Relaxed surfaces of TbNb4S8 (P63/mmc)

Miller indices refer to the conventional cell with roughly a = 6.7 Å, c = 13.9 Å. A slab's termination, or an adsorbate's site, needn't be the most stable one. Unless it was free, the lattice is the bulk crystal's, which may come from another functional.

A (0001) slab (16 Nb, 32 S and 4 Tb atoms), relaxed in r2SCAN:
52
Lattice="6.7279 0 0 0 11.6531 0 0 0 29.1587" pbc="T T F"
Tb 0 11.632 8.032
S 3.364 9.712 9.521
S 1.724 1.002 9.566
S 5.003 1.002 9.566
S 0 3.892 9.563
S 3.364 3.905 9.596
S 1.683 6.8 9.592
S 5.045 6.8 9.592
S 0 9.637 9.564
Nb 1.659 2.96 11.139
Nb 5.069 2.96 11.139
Nb 0 5.807 11.122
Nb 3.364 5.844 11.116
Nb 1.754 8.746 11.125
Nb 4.973 8.746 11.125
Nb 0 11.644 11.138
Nb 3.364 11.583 11.137
S 1.705 0.983 12.681
S 5.023 0.983 12.681
S 0 3.894 12.701
S 3.364 3.885 12.703
S 1.668 6.814 12.693
S 5.06 6.814 12.693
S 0 9.669 12.669
S 3.364 9.713 12.721
Tb 3.364 5.85 14.601
Tb 0 11.629 14.558
S 0 7.766 16.437
S 0 1.941 16.456
S 3.364 1.933 16.458
S 1.659 4.844 16.478
S 5.069 4.844 16.478
S 3.364 7.811 16.489
S 1.696 10.665 16.466
S 5.032 10.665 16.466
Nb 3.364 0.02 18.037
Nb 1.705 2.867 18.02
Nb 5.023 2.867 18.02
Nb 3.364 5.836 18.021
Nb 0 5.897 18.022
Nb 1.609 8.733 18.034
Nb 5.118 8.733 18.034
Nb 0 11.636 18.043
S 0 1.922 19.563
S 3.364 1.935 19.596
S 1.639 4.824 19.593
S 5.088 4.824 19.593
S 0 7.768 19.637
S 3.364 7.842 19.595
S 1.681 10.68 19.567
S 5.047 10.68 19.567
Tb 3.364 5.848 21.127

A (0001) slab (8 Nb, 16 S and 2 Tb atoms, net moment 0.5 μB), relaxed in r2SCAN with the first 13 atoms held:
26
Lattice="6.7279 0 0 -3.364 5.8265 0 0 0 27.3021" pbc="T T F"
S 0 1.964 10.83
S -1.663 4.845 10.83
S 1.663 4.845 10.83
S 3.364 1.942 10.866
Tb 0 0 12.723
S 1.701 0.982 14.616
S 5.027 0.982 14.616
S 0 3.884 14.579
S 3.364 3.863 14.616
Nb 0 0 16.167
Nb -1.621 2.948 16.167
Nb 1.621 2.948 16.167
Nb 0 5.756 16.167
S 3.364 1.942 7.694
S 0 1.955 7.754
S -1.67 4.849 7.754
S 1.67 4.849 7.754
Nb 0 0 9.251
Nb 3.364 0.066 9.265
Nb 1.74 2.88 9.265
Nb 4.988 2.88 9.265
S 1.717 0.991 17.734
S 5.011 0.991 17.734
S 3.364 3.844 17.734
S 0 3.884 17.784
Tb 0 0 19.345
